Relaxed structures from a DFT study of the etch step (*O)SiF3 + H2O(g) → *OH + SiF3(OH)(g) (H2O breaking the last Si-O back bond; once the site has reacted with 1 HF) on amorphous SiO2 with 4.1 F per nm²

They can include metastable forms, forms that only their symmetry keeps from distorting, and reference structures, such as a clean host or a free molecule. Many lattices were held, and may come from another functional. Learned potentials proposed many of the starting structures, and made any amorphous part.

A slab (7 F, 9 H, 55 O and 29 Si atoms), relaxed in r2SCAN+rVV10 with the first 34 atoms held:
100
Lattice="12.0481 0 0 -0.1842 12.0409 0 0 0 25" pbc="T T F"
H 6.495 8.504 6
H 1.397 2.37 6.221
H 5.891 4.253 6.189
H 11.44 11.547 6.235
O 0.269 11.591 6.618
O 0.771 2.226 6.933
O 8.161 3.645 7.092
H 10.633 4.226 7.212
Si 6.606 3.958 7.436
Si 6.571 8.685 7.449
Si 0.771 0.764 7.654
O 7.192 10.182 7.744
H 2.94 4.14 7.884
Si 9.444 3.98 8.027
O 5.941 2.668 8.148
O 7.549 7.546 8.092
O 5.076 8.57 8.086
O 2.237 0.405 8.21
O 6.488 5.182 8.481
O 9.145 0.083 8.704
O 11.695 0.874 8.784
O 9.067 5.368 8.81
O 3.884 10.753 8.875
O 9.703 2.679 8.951
Si 7.654 6.183 8.968
Si 7.948 10.878 9.001
Si 3.326 0.06 9.347
Si 10.2 1.178 9.301
Si 4.285 9.267 9.312
O 8.806 9.659 9.647
O 2.968 8.441 9.835
O 6.863 11.426 10.101
O 5.329 9.28 10.562
O 2.308 11.819 10.685
Si 3.014 4.296 9.33
O 2.98 5.889 9.488
O 4.469 1.168 9.661
Si 5.36 2.52 9.662
O 4.391 3.76 9.986
O 1.818 3.556 10.137
O 7.278 6.477 10.499
Si 2.824 7.03 10.59
O 6.539 2.627 10.785
O 10.364 1.099 10.902
Si 9.166 9.464 11.225
O 1.373 6.806 11.298
O 11.743 3.303 11.532
O 4.104 7.047 11.601
O 10.653 9.956 11.556
O 9.065 3.2 11.723
Si 1.312 3.311 11.66
O 8.963 7.947 11.746
Si 7.112 11.517 11.708
Si 10.471 2.386 11.893
Si 4.962 8.403 11.925
O 7.98 0.888 12.043
Si 7.634 2.468 11.965
Si 7.617 7.036 11.966
Si 1.989 0.273 12.137
O 8.141 10.352 12.104
O 1.928 1.906 12.22
O 0.318 11.756 12.358
O 6.389 7.954 12.536
O 1.733 4.581 12.611
O 5.862 11.409 12.74
Si 1.187 6.116 12.766
O 4.015 9.291 12.881
Si 11.403 10.57 12.853
O 7.923 5.817 12.957
O 2.745 11.625 13.266
O 10.73 1.872 13.395
O 7.153 2.841 13.469
O 11.757 6.063 13.478
O 0.199 9.333 13.458
H 9.339 8.182 13.64
O 1.962 7.201 13.713
H 7.686 5.91 13.889
O 10.348 11.283 13.88
Si 3.37 10.3 13.972
Si 1.171 8.46 14.421
Si 5.903 11.441 14.38
Si 10.292 0.745 14.455
O 9.325 8.439 14.571
H 8.779 9.235 14.609
Si 7.414 1.965 14.815
O 8.77 1.084 14.862
O 2.307 9.502 14.902
F 7.136 10.57 14.859
O 4.557 10.793 14.945
O 6.217 0.891 14.958
Si 11.657 6.266 15.11
O 0.226 7.721 15.52
O 10.168 6.044 15.641
F 11.187 0.896 15.737
F 7.595 6.437 15.681
F 0.507 5.145 15.762
F 7.393 2.968 16.017
Si 8.927 6.518 16.529
F 9.073 7.916 17.21
F 8.746 5.478 17.688

A slab (7 F, 9 H, 55 O and 29 Si atoms), relaxed in r2SCAN+rVV10 with the first 34 atoms held:
100
Lattice="12.0481 0 0 -0.1842 12.0409 0 0 0 25" pbc="T T F"
H 6.495 8.504 6
H 1.397 2.37 6.221
H 5.891 4.253 6.189
H 11.44 11.547 6.235
O 0.269 11.591 6.618
O 0.771 2.226 6.933
O 8.161 3.645 7.092
H 10.633 4.226 7.212
Si 6.606 3.958 7.436
Si 6.571 8.685 7.449
Si 0.771 0.764 7.654
O 7.192 10.182 7.744
H 2.94 4.14 7.884
Si 9.444 3.98 8.027
O 5.941 2.668 8.148
O 7.549 7.546 8.092
O 5.076 8.57 8.086
O 2.237 0.405 8.21
O 6.488 5.182 8.481
O 9.145 0.083 8.704
O 11.695 0.874 8.784
O 9.067 5.368 8.81
O 3.884 10.753 8.875
O 9.703 2.679 8.951
Si 7.654 6.183 8.968
Si 7.948 10.878 9.001
Si 3.326 0.06 9.347
Si 10.2 1.178 9.301
Si 4.285 9.267 9.312
O 8.806 9.659 9.647
O 2.968 8.441 9.835
O 6.863 11.426 10.101
O 5.329 9.28 10.562
O 2.308 11.819 10.685
Si 3.021 4.296 9.325
O 3.026 5.892 9.458
O 4.474 1.163 9.663
Si 5.362 2.517 9.663
O 4.389 3.751 9.99
O 1.816 3.575 10.134
O 7.301 6.52 10.495
Si 2.847 7.02 10.57
O 6.542 2.633 10.782
O 10.354 1.093 10.903
O 1.392 6.778 11.25
Si 9.15 9.487 11.233
O 11.752 3.276 11.534
O 10.629 10.015 11.53
O 4.117 7.039 11.59
O 9.069 3.202 11.716
Si 1.32 3.309 11.657
Si 7.09 11.536 11.707
O 8.972 7.994 11.848
Si 10.467 2.378 11.895
Si 4.973 8.392 11.926
O 7.969 0.897 12.045
Si 7.634 2.482 11.968
Si 7.642 7.027 11.979
Si 1.987 0.28 12.131
O 8.11 10.363 12.115
O 1.958 1.911 12.214
O 0.299 11.805 12.343
O 6.401 7.941 12.535
O 1.735 4.573 12.612
Si 1.171 6.104 12.718
O 5.824 11.44 12.726
Si 11.392 10.613 12.826
O 7.947 5.778 12.917
O 4.027 9.272 12.894
O 11.706 6.067 13.312
O 2.712 11.593 13.256
O 10.7 1.87 13.402
O 0.172 9.355 13.406
O 7.159 2.858 13.469
H 8.504 5.869 13.711
O 1.92 7.19 13.68
H 9.054 8.436 13.805
O 10.331 11.287 13.875
Si 3.335 10.269 13.968
Si 1.113 8.439 14.373
Si 5.822 11.502 14.365
Si 10.255 0.746 14.463
O 8.841 8.714 14.713
H 8.235 9.483 14.738
Si 7.39 1.986 14.82
O 6.156 0.943 14.941
O 8.726 1.067 14.858
Si 11.308 6.371 14.882
O 9.724 6.573 14.937
O 2.26 9.465 14.878
F 7.069 10.645 14.866
O 4.503 10.814 14.941
O 0.082 7.702 15.389
F 11.146 0.891 15.746
F 11.778 5.135 15.732
F 7.481 6.551 15.895
F 7.383 2.965 16.034
Si 8.766 7.46 16.075
F 8.083 8.694 16.866
F 9.757 7.092 17.274

A slab (7 F, 9 H, 55 O and 29 Si atoms), relaxed in r2SCAN+rVV10 with the first 34 atoms held:
100
Lattice="12.0481 0 0 -0.1842 12.0409 0 0 0 25" pbc="T T F"
H 6.495 8.504 6
H 1.397 2.37 6.221
H 5.891 4.253 6.189
H 11.44 11.547 6.235
O 0.269 11.591 6.618
O 0.771 2.226 6.933
O 8.161 3.645 7.092
H 10.633 4.226 7.212
Si 6.606 3.958 7.436
Si 6.571 8.685 7.449
Si 0.771 0.764 7.654
O 7.192 10.182 7.744
H 2.94 4.14 7.884
Si 9.444 3.98 8.027
O 5.941 2.668 8.148
O 7.549 7.546 8.092
O 5.076 8.57 8.086
O 2.237 0.405 8.21
O 6.488 5.182 8.481
O 9.145 0.083 8.704
O 11.695 0.874 8.784
O 9.067 5.368 8.81
O 3.884 10.753 8.875
O 9.703 2.679 8.951
Si 7.654 6.183 8.968
Si 7.948 10.878 9.001
Si 3.326 0.06 9.347
Si 10.2 1.178 9.301
Si 4.285 9.267 9.312
O 8.806 9.659 9.647
O 2.968 8.441 9.835
O 6.863 11.426 10.101
O 5.329 9.28 10.562
O 2.308 11.819 10.685
Si 3.019 4.295 9.328
O 3.009 5.89 9.469
O 4.472 1.164 9.664
Si 5.364 2.518 9.664
O 4.389 3.752 9.99
O 1.816 3.572 10.143
O 7.278 6.493 10.498
Si 2.851 7.023 10.579
O 6.541 2.63 10.79
O 10.353 1.09 10.903
Si 9.164 9.465 11.228
O 1.404 6.792 11.282
O 11.753 3.269 11.549
O 10.647 10.009 11.506
O 4.125 7.037 11.593
O 9.07 3.193 11.737
Si 1.321 3.304 11.665
Si 7.11 11.514 11.705
O 8.994 7.957 11.757
Si 10.469 2.366 11.902
Si 4.982 8.391 11.924
O 7.969 0.886 12.049
Si 7.633 2.469 11.973
Si 7.659 7.04 11.967
Si 1.995 0.279 12.134
O 8.135 10.353 12.108
O 1.968 1.911 12.223
O 0.305 11.809 12.343
O 6.415 7.959 12.526
O 1.728 4.569 12.626
Si 1.176 6.102 12.738
O 5.845 11.407 12.727
Si 11.408 10.596 12.799
O 4.013 9.271 12.876
O 7.924 5.812 12.953
O 11.704 6.073 13.326
O 2.724 11.595 13.264
O 10.708 1.842 13.405
O 0.229 9.351 13.351
O 7.159 2.832 13.482
H 8.579 5.928 13.667
O 1.918 7.166 13.731
O 10.361 11.247 13.879
Si 3.345 10.263 13.963
Si 1.124 8.454 14.366
Si 5.851 11.456 14.359
Si 10.27 0.705 14.454
Si 7.405 1.943 14.817
O 6.181 0.893 14.95
O 8.74 1.024 14.851
Si 11.287 6.436 14.87
O 9.689 6.561 14.896
O 2.269 9.47 14.889
F 7.091 10.584 14.866
O 4.527 10.778 14.94
F 5.086 7.639 15.225
H 9.133 7.213 15.363
O 0.04 7.772 15.378
H 7.581 8.986 15.396
F 11.147 0.857 15.75
O 7.643 8.074 15.722
F 11.734 5.233 15.785
F 7.403 2.905 16.05
Si 6.279 7.358 16.206
F 6.567 5.826 16.272
F 5.838 7.864 17.622

A slab (7 F, 9 H, 55 O and 29 Si atoms), relaxed in r2SCAN+rVV10 with the first 34 atoms held:
100
Lattice="12.0481 0 0 -0.1842 12.0409 0 0 0 25" pbc="T T F"
H 6.495 8.504 6
H 1.397 2.37 6.221
H 5.891 4.253 6.189
H 11.44 11.547 6.235
O 0.269 11.591 6.618
O 0.771 2.226 6.933
O 8.161 3.645 7.092
H 10.633 4.226 7.212
Si 6.606 3.958 7.436
Si 6.571 8.685 7.449
Si 0.771 0.764 7.654
O 7.192 10.182 7.744
H 2.94 4.14 7.884
Si 9.444 3.98 8.027
O 5.941 2.668 8.148
O 7.549 7.546 8.092
O 5.076 8.57 8.086
O 2.237 0.405 8.21
O 6.488 5.182 8.481
O 9.145 0.083 8.704
O 11.695 0.874 8.784
O 9.067 5.368 8.81
O 3.884 10.753 8.875
O 9.703 2.679 8.951
Si 7.654 6.183 8.968
Si 7.948 10.878 9.001
Si 3.326 0.06 9.347
Si 10.2 1.178 9.301
Si 4.285 9.267 9.312
O 8.806 9.659 9.647
O 2.968 8.441 9.835
O 6.863 11.426 10.101
O 5.329 9.28 10.562
O 2.308 11.819 10.685
Si 3.012 4.298 9.329
O 2.994 5.892 9.469
O 4.471 1.166 9.661
Si 5.356 2.519 9.659
O 4.386 3.755 9.99
O 1.812 3.57 10.143
O 7.291 6.478 10.496
Si 2.823 7.025 10.578
O 6.542 2.63 10.781
O 10.347 1.111 10.905
Si 9.169 9.465 11.233
O 1.368 6.786 11.268
O 11.74 3.299 11.549
O 10.651 9.991 11.539
O 4.097 7.039 11.593
Si 1.315 3.315 11.668
O 8.99 7.946 11.74
Si 7.106 11.507 11.711
O 9.061 3.226 11.754
Si 10.473 2.38 11.908
Si 4.969 8.385 11.921
O 7.984 0.885 12.045
Si 7.627 2.453 11.963
Si 7.651 7.055 11.957
Si 1.992 0.274 12.138
O 8.127 10.343 12.101
O 1.938 1.909 12.218
O 0.316 11.775 12.363
O 6.387 7.897 12.521
O 1.725 4.583 12.621
H 8.599 5.158 12.654
Si 1.173 6.121 12.748
O 5.853 11.431 12.738
Si 11.398 10.582 12.846
O 4.041 9.281 12.888
O 7.943 5.804 12.952
O 2.749 11.614 13.255
O 10.702 1.865 13.409
O 11.728 6.087 13.414
O 0.186 9.337 13.443
O 7.167 2.864 13.467
O 1.958 7.207 13.678
O 10.341 11.28 13.879
Si 3.378 10.291 13.967
Si 1.167 8.457 14.398
Si 5.893 11.463 14.384
Si 10.27 0.726 14.47
H 7.511 5.647 14.639
Si 7.397 1.964 14.808
F 7.831 8.057 14.844
O 6.169 0.936 14.934
O 8.749 1.093 14.874
O 2.305 9.495 14.882
F 7.146 10.662 14.88
O 4.55 10.806 14.946
Si 11.471 6.357 15.027
O 9.911 6.396 15.337
O 0.219 7.71 15.477
O 7.458 5.859 15.597
F 11.158 0.894 15.752
F 0.055 5.129 15.788
F 7.382 2.985 16.009
Si 8.751 7.383 15.956
H 7.598 5.041 16.092
F 9.642 8.689 16.258
F 8.296 7.107 17.45

A slab (7 F, 9 H, 55 O and 29 Si atoms), relaxed in r2SCAN+rVV10 with the first 34 atoms held:
100
Lattice="12.0481 0 0 -0.1842 12.0409 0 0 0 25" pbc="T T F"
H 6.495 8.504 6
H 1.397 2.37 6.221
H 5.891 4.253 6.189
H 11.44 11.547 6.235
O 0.269 11.591 6.618
O 0.771 2.226 6.933
O 8.161 3.645 7.092
H 10.633 4.226 7.212
Si 6.606 3.958 7.436
Si 6.571 8.685 7.449
Si 0.771 0.764 7.654
O 7.192 10.182 7.744
H 2.94 4.14 7.884
Si 9.444 3.98 8.027
O 5.941 2.668 8.148
O 7.549 7.546 8.092
O 5.076 8.57 8.086
O 2.237 0.405 8.21
O 6.488 5.182 8.481
O 9.145 0.083 8.704
O 11.695 0.874 8.784
O 9.067 5.368 8.81
O 3.884 10.753 8.875
O 9.703 2.679 8.951
Si 7.654 6.183 8.968
Si 7.948 10.878 9.001
Si 3.326 0.06 9.347
Si 10.2 1.178 9.301
Si 4.285 9.267 9.312
O 8.806 9.659 9.647
O 2.968 8.441 9.835
O 6.863 11.426 10.101
O 5.329 9.28 10.562
O 2.308 11.819 10.685
Si 3.014 4.296 9.328
O 2.992 5.89 9.467
O 4.471 1.167 9.663
Si 5.36 2.52 9.662
O 4.388 3.757 9.989
O 1.815 3.567 10.143
O 7.285 6.486 10.499
Si 2.828 7.024 10.576
O 6.541 2.636 10.787
O 10.349 1.088 10.903
Si 9.176 9.478 11.229
O 1.374 6.79 11.269
O 11.747 3.274 11.546
O 10.659 10.006 11.52
O 4.103 7.035 11.59
O 9.072 3.198 11.735
Si 1.317 3.305 11.666
O 9.002 7.959 11.742
Si 7.101 11.508 11.71
Si 10.472 2.362 11.904
Si 4.967 8.387 11.919
Si 7.634 2.467 11.966
Si 7.658 7.073 11.951
Si 1.999 0.275 12.139
O 7.96 0.887 12.06
O 8.136 10.353 12.1
O 1.958 1.91 12.223
O 0.317 11.792 12.361
O 6.388 7.909 12.518
O 1.716 4.578 12.62
Si 1.165 6.114 12.738
O 5.841 11.4 12.728
Si 11.405 10.591 12.829
O 4.022 9.266 12.886
O 7.982 5.856 12.976
H 8.912 5.756 13.221
O 2.744 11.604 13.26
O 10.706 1.85 13.409
O 11.704 6.082 13.374
O 0.204 9.341 13.402
O 7.175 2.869 13.477
O 1.934 7.186 13.697
O 10.35 11.265 13.877
Si 3.369 10.278 13.97
Si 1.148 8.456 14.385
Si 5.889 11.442 14.372
Si 10.272 0.714 14.467
H 7.359 5.615 14.631
Si 7.398 1.942 14.798
O 6.167 0.917 14.916
O 8.751 1.074 14.872
O 2.291 9.481 14.885
F 7.148 10.647 14.861
O 4.548 10.783 14.944
Si 11.397 6.386 14.969
F 7.631 8.037 15.144
O 9.809 6.433 15.151
O 0.144 7.731 15.435
O 7.402 5.745 15.602
F 11.158 0.878 15.753
F 11.965 5.169 15.793
F 7.375 2.943 16.021
H 7.546 4.885 16.02
Si 8.678 7.252 16.043
F 9.569 8.525 16.454
F 8.409 6.725 17.515

A slab (7 F, 9 H, 55 O and 29 Si atoms), relaxed in r2SCAN+rVV10 with the first 34 atoms held:
100
Lattice="12.0481 0 0 -0.1842 12.0409 0 0 0 25" pbc="T T F"
H 6.495 8.504 6
H 1.397 2.37 6.221
H 5.891 4.253 6.189
H 11.44 11.547 6.235
O 0.269 11.591 6.618
O 0.771 2.226 6.933
O 8.161 3.645 7.092
H 10.633 4.226 7.212
Si 6.606 3.958 7.436
Si 6.571 8.685 7.449
Si 0.771 0.764 7.654
O 7.192 10.182 7.744
H 2.94 4.14 7.884
Si 9.444 3.98 8.027
O 5.941 2.668 8.148
O 7.549 7.546 8.092
O 5.076 8.57 8.086
O 2.237 0.405 8.21
O 6.488 5.182 8.481
O 9.145 0.083 8.704
O 11.695 0.874 8.784
O 9.067 5.368 8.81
O 3.884 10.753 8.875
O 9.703 2.679 8.951
Si 7.654 6.183 8.968
Si 7.948 10.878 9.001
Si 3.326 0.06 9.347
Si 10.2 1.178 9.301
Si 4.285 9.267 9.312
O 8.806 9.659 9.647
O 2.968 8.441 9.835
O 6.863 11.426 10.101
O 5.329 9.28 10.562
O 2.308 11.819 10.685
Si 3.013 4.295 9.33
O 2.98 5.888 9.487
O 4.469 1.168 9.661
Si 5.36 2.52 9.662
O 4.39 3.759 9.987
O 1.818 3.554 10.137
O 7.279 6.479 10.498
Si 2.824 7.03 10.589
O 6.538 2.626 10.785
O 10.364 1.098 10.902
Si 9.165 9.463 11.225
O 1.373 6.805 11.296
O 11.743 3.302 11.534
O 4.103 7.047 11.6
O 10.651 9.957 11.556
O 9.065 3.199 11.722
Si 1.312 3.31 11.66
O 8.964 7.947 11.748
Si 7.111 11.516 11.708
Si 10.47 2.385 11.894
Si 4.963 8.402 11.925
O 7.98 0.887 12.043
Si 7.634 2.467 11.965
Si 7.618 7.035 11.967
Si 1.988 0.272 12.137
O 8.138 10.351 12.104
O 1.929 1.905 12.221
O 0.318 11.755 12.358
O 6.389 7.953 12.536
O 1.736 4.58 12.609
O 5.86 11.41 12.739
Si 1.188 6.114 12.764
O 4.015 9.289 12.882
Si 11.402 10.57 12.853
O 7.922 5.812 12.953
O 2.743 11.623 13.265
O 10.728 1.869 13.395
O 7.154 2.839 13.47
O 11.757 6.059 13.475
O 0.194 9.33 13.457
O 1.961 7.2 13.712
H 9.334 8.175 13.659
H 7.692 5.899 13.887
O 10.348 11.281 13.883
Si 3.368 10.298 13.972
Si 1.168 8.458 14.419
Si 5.9 11.443 14.38
Si 10.29 0.742 14.456
O 9.279 8.413 14.593
H 8.739 9.213 14.621
Si 7.414 1.964 14.815
O 8.768 1.081 14.863
O 2.304 9.5 14.9
F 7.132 10.571 14.858
O 4.554 10.794 14.945
O 6.215 0.893 14.958
Si 11.662 6.258 15.107
O 0.221 7.717 15.516
O 10.175 6.021 15.638
F 11.185 0.898 15.737
F 7.593 6.319 15.684
F 0.522 5.143 15.756
F 7.395 2.968 16.016
Si 8.92 6.425 16.538
F 9.012 7.814 17.244
F 8.775 5.355 17.674

A slab (7 F, 9 H, 55 O and 29 Si atoms), relaxed in r2SCAN+rVV10 with the first 34 atoms held:
100
Lattice="12.0481 0 0 -0.1842 12.0409 0 0 0 25" pbc="T T F"
H 6.495 8.504 6
H 1.397 2.37 6.221
H 5.891 4.253 6.189
H 11.44 11.547 6.235
O 0.269 11.591 6.618
O 0.771 2.226 6.933
O 8.161 3.645 7.092
H 10.633 4.226 7.212
Si 6.606 3.958 7.436
Si 6.571 8.685 7.449
Si 0.771 0.764 7.654
O 7.192 10.182 7.744
H 2.94 4.14 7.884
Si 9.444 3.98 8.027
O 5.941 2.668 8.148
O 7.549 7.546 8.092
O 5.076 8.57 8.086
O 2.237 0.405 8.21
O 6.488 5.182 8.481
O 9.145 0.083 8.704
O 11.695 0.874 8.784
O 9.067 5.368 8.81
O 3.884 10.753 8.875
O 9.703 2.679 8.951
Si 7.654 6.183 8.968
Si 7.948 10.878 9.001
Si 3.326 0.06 9.347
Si 10.2 1.178 9.301
Si 4.285 9.267 9.312
O 8.806 9.659 9.647
O 2.968 8.441 9.835
O 6.863 11.426 10.101
O 5.329 9.28 10.562
O 2.308 11.819 10.685
Si 3.016 4.299 9.33
O 2.995 5.892 9.474
O 4.468 1.167 9.661
Si 5.358 2.519 9.66
O 4.39 3.757 9.988
O 1.819 3.575 10.152
O 7.287 6.491 10.496
Si 2.833 7.027 10.582
O 6.536 2.623 10.782
O 10.357 1.095 10.903
Si 9.162 9.456 11.232
O 1.381 6.803 11.28
O 11.737 3.294 11.531
O 10.646 9.983 11.538
O 4.109 7.039 11.597
O 9.057 3.197 11.721
Si 1.305 3.317 11.669
Si 7.106 11.51 11.708
O 8.976 7.945 11.763
Si 10.463 2.383 11.889
Si 4.968 8.396 11.919
Si 7.627 2.464 11.963
Si 7.633 7.046 11.967
Si 1.989 0.273 12.138
O 7.97 0.885 12.057
O 8.132 10.347 12.102
O 1.929 1.91 12.224
O 0.317 11.764 12.372
O 6.39 7.945 12.535
O 1.695 4.589 12.633
Si 1.154 6.133 12.747
O 5.848 11.404 12.73
Si 11.391 10.576 12.843
O 7.904 5.799 12.946
O 4.016 9.281 12.87
O 2.741 11.615 13.265
O 10.712 1.87 13.395
O 11.677 6.094 13.354
O 0.155 9.316 13.443
O 7.143 2.852 13.466
O 1.899 7.2 13.726
H 7.443 5.779 13.787
O 10.324 11.28 13.871
Si 3.365 10.281 13.962
Si 10.255 0.737 14.437
Si 1.121 8.477 14.444
Si 5.89 11.433 14.37
Si 7.384 1.963 14.806
O 6.187 0.893 14.938
O 8.747 1.094 14.871
Si 11.328 6.408 14.916
O 2.311 9.472 14.882
F 7.126 10.584 14.858
O 4.547 10.781 14.94
O 9.759 6.736 15.109
F 7.347 7.553 15.371
O 0.14 7.67 15.474
F 11.153 0.891 15.732
F 11.65 5.127 15.77
F 7.344 2.963 16.013
Si 8.771 7.585 16.028
F 9.252 9.076 16.153
O 0.013 10.27 16.305
H 11.129 10.048 16.408
H 0.043 11.229 16.391
F 8.661 6.991 17.47

A slab (4 F, 8 H, 54 O and 28 Si atoms), relaxed in r2SCAN+rVV10 with the first 34 atoms held:
94
Lattice="12.0481 0 0 -0.1842 12.0409 0 0 0 25" pbc="T T F"
H 6.495 8.504 6
H 1.397 2.37 6.221
H 5.891 4.253 6.189
H 11.44 11.547 6.235
O 0.269 11.591 6.618
O 0.771 2.226 6.933
O 8.161 3.645 7.092
H 10.633 4.226 7.212
Si 6.606 3.958 7.436
Si 6.571 8.685 7.449
Si 0.771 0.764 7.654
O 7.192 10.182 7.744
H 2.94 4.14 7.884
Si 9.444 3.98 8.027
O 5.941 2.668 8.148
O 7.549 7.546 8.092
O 5.076 8.57 8.086
O 2.237 0.405 8.21
O 6.488 5.182 8.481
O 9.145 0.083 8.704
O 11.695 0.874 8.784
O 9.067 5.368 8.81
O 3.884 10.753 8.875
O 9.703 2.679 8.951
Si 7.654 6.183 8.968
Si 7.948 10.878 9.001
Si 3.326 0.06 9.347
Si 10.2 1.178 9.301
Si 4.285 9.267 9.312
O 8.806 9.659 9.647
O 2.968 8.441 9.835
O 6.863 11.426 10.101
O 5.329 9.28 10.562
O 2.308 11.819 10.685
Si 3.022 4.305 9.328
O 3.024 5.899 9.465
O 4.471 1.165 9.66
Si 5.357 2.516 9.657
O 4.391 3.754 9.991
O 1.82 3.594 10.148
O 7.281 6.457 10.511
Si 2.836 7.025 10.579
O 6.542 2.624 10.774
O 10.343 1.088 10.903
Si 9.169 9.467 11.231
O 1.385 6.787 11.263
O 11.744 3.281 11.517
O 10.649 9.998 11.527
O 4.108 7.044 11.6
O 9.065 3.194 11.703
Si 1.311 3.324 11.666
O 8.984 7.949 11.742
Si 7.098 11.5 11.709
Si 10.472 2.375 11.889
Si 7.639 2.454 11.944
Si 4.962 8.402 11.926
Si 7.646 7.065 11.959
Si 1.984 0.289 12.13
O 7.952 0.879 12.074
O 8.13 10.346 12.102
O 1.954 1.924 12.213
O 0.296 11.817 12.332
O 6.388 7.933 12.527
O 1.692 4.59 12.635
Si 1.148 6.134 12.741
O 5.832 11.39 12.717
Si 11.4 10.611 12.82
O 4.017 9.283 12.891
O 8.039 5.921 13.041
H 7.432 5.212 13.285
O 11.683 6.143 13.333
O 2.715 11.612 13.26
O 10.711 1.876 13.397
O 7.176 2.915 13.442
O 0.228 9.383 13.393
O 1.93 7.204 13.695
O 10.345 11.292 13.869
Si 3.353 10.295 13.972
H 9.052 6.547 14.343
Si 1.144 8.473 14.384
Si 5.878 11.458 14.36
Si 10.266 0.745 14.454
O 8.744 1.112 14.849
Si 7.392 1.991 14.784
O 6.175 0.94 14.867
Si 11.216 6.552 14.867
O 9.689 7.003 14.923
O 2.293 9.488 14.898
F 7.111 10.622 14.864
O 4.531 10.821 14.939
O 0.116 7.771 15.419
F 11.147 0.898 15.744
F 11.498 5.288 15.768
F 7.334 2.986 15.991

A slab (4 F, 8 H, 54 O and 28 Si atoms), relaxed in r2SCAN+rVV10 with the first 34 atoms held:
94
Lattice="12.0481 0 0 -0.1842 12.0409 0 0 0 25" pbc="T T F"
H 6.495 8.504 6
H 1.397 2.37 6.221
H 5.891 4.253 6.189
H 11.44 11.547 6.235
O 0.269 11.591 6.618
O 0.771 2.226 6.933
O 8.161 3.645 7.092
H 10.633 4.226 7.212
Si 6.606 3.958 7.436
Si 6.571 8.685 7.449
Si 0.771 0.764 7.654
O 7.192 10.182 7.744
H 2.94 4.14 7.884
Si 9.444 3.98 8.027
O 5.941 2.668 8.148
O 7.549 7.546 8.092
O 5.076 8.57 8.086
O 2.237 0.405 8.21
O 6.488 5.182 8.481
O 9.145 0.083 8.704
O 11.695 0.874 8.784
O 9.067 5.368 8.81
O 3.884 10.753 8.875
O 9.703 2.679 8.951
Si 7.654 6.183 8.968
Si 7.948 10.878 9.001
Si 3.326 0.06 9.347
Si 10.2 1.178 9.301
Si 4.285 9.267 9.312
O 8.806 9.659 9.647
O 2.968 8.441 9.835
O 6.863 11.426 10.101
O 5.329 9.28 10.562
O 2.308 11.819 10.685
Si 3.017 4.299 9.33
O 3.003 5.893 9.475
O 4.47 1.166 9.663
Si 5.363 2.518 9.664
O 4.387 3.753 9.989
O 1.814 3.587 10.155
O 7.281 6.484 10.5
Si 2.846 7.027 10.584
O 6.537 2.628 10.792
O 10.353 1.085 10.902
Si 9.172 9.465 11.225
O 1.397 6.802 11.289
O 11.739 3.272 11.54
O 10.661 9.995 11.503
O 4.122 7.04 11.596
O 9.063 3.186 11.742
Si 1.305 3.314 11.67
Si 7.111 11.506 11.708
O 8.992 7.958 11.756
Si 10.463 2.361 11.901
Si 4.982 8.396 11.923
O 7.968 0.88 12.049
Si 7.627 2.461 11.978
Si 7.655 7.043 11.963
Si 2.001 0.287 12.134
O 8.153 10.357 12.104
O 1.957 1.92 12.223
O 0.316 11.803 12.344
O 6.412 7.959 12.525
O 1.68 4.581 12.645
Si 1.154 6.124 12.748
O 5.859 11.382 12.74
Si 11.417 10.592 12.795
O 7.933 5.811 12.947
O 4.012 9.268 12.882
O 11.677 6.144 13.339
O 2.739 11.612 13.261
O 10.722 1.833 13.399
O 0.23 9.343 13.358
O 7.153 2.818 13.488
O 1.926 7.172 13.737
H 8.415 6.017 13.762
O 10.368 11.238 13.875
Si 3.366 10.285 13.962
Si 1.151 8.469 14.371
Si 5.902 11.406 14.381
Si 10.284 0.699 14.451
Si 7.411 1.925 14.821
Si 11.2 6.578 14.845
O 8.763 1.034 14.86
O 9.631 6.987 14.851
O 2.285 9.493 14.887
F 7.12 10.529 14.867
O 4.545 10.772 14.945
O 6.21 0.857 14.959
H 9.398 7.915 14.956
O 0.085 7.796 15.409
F 11.177 0.846 15.737
F 11.341 5.32 15.773
F 7.395 2.903 16.044
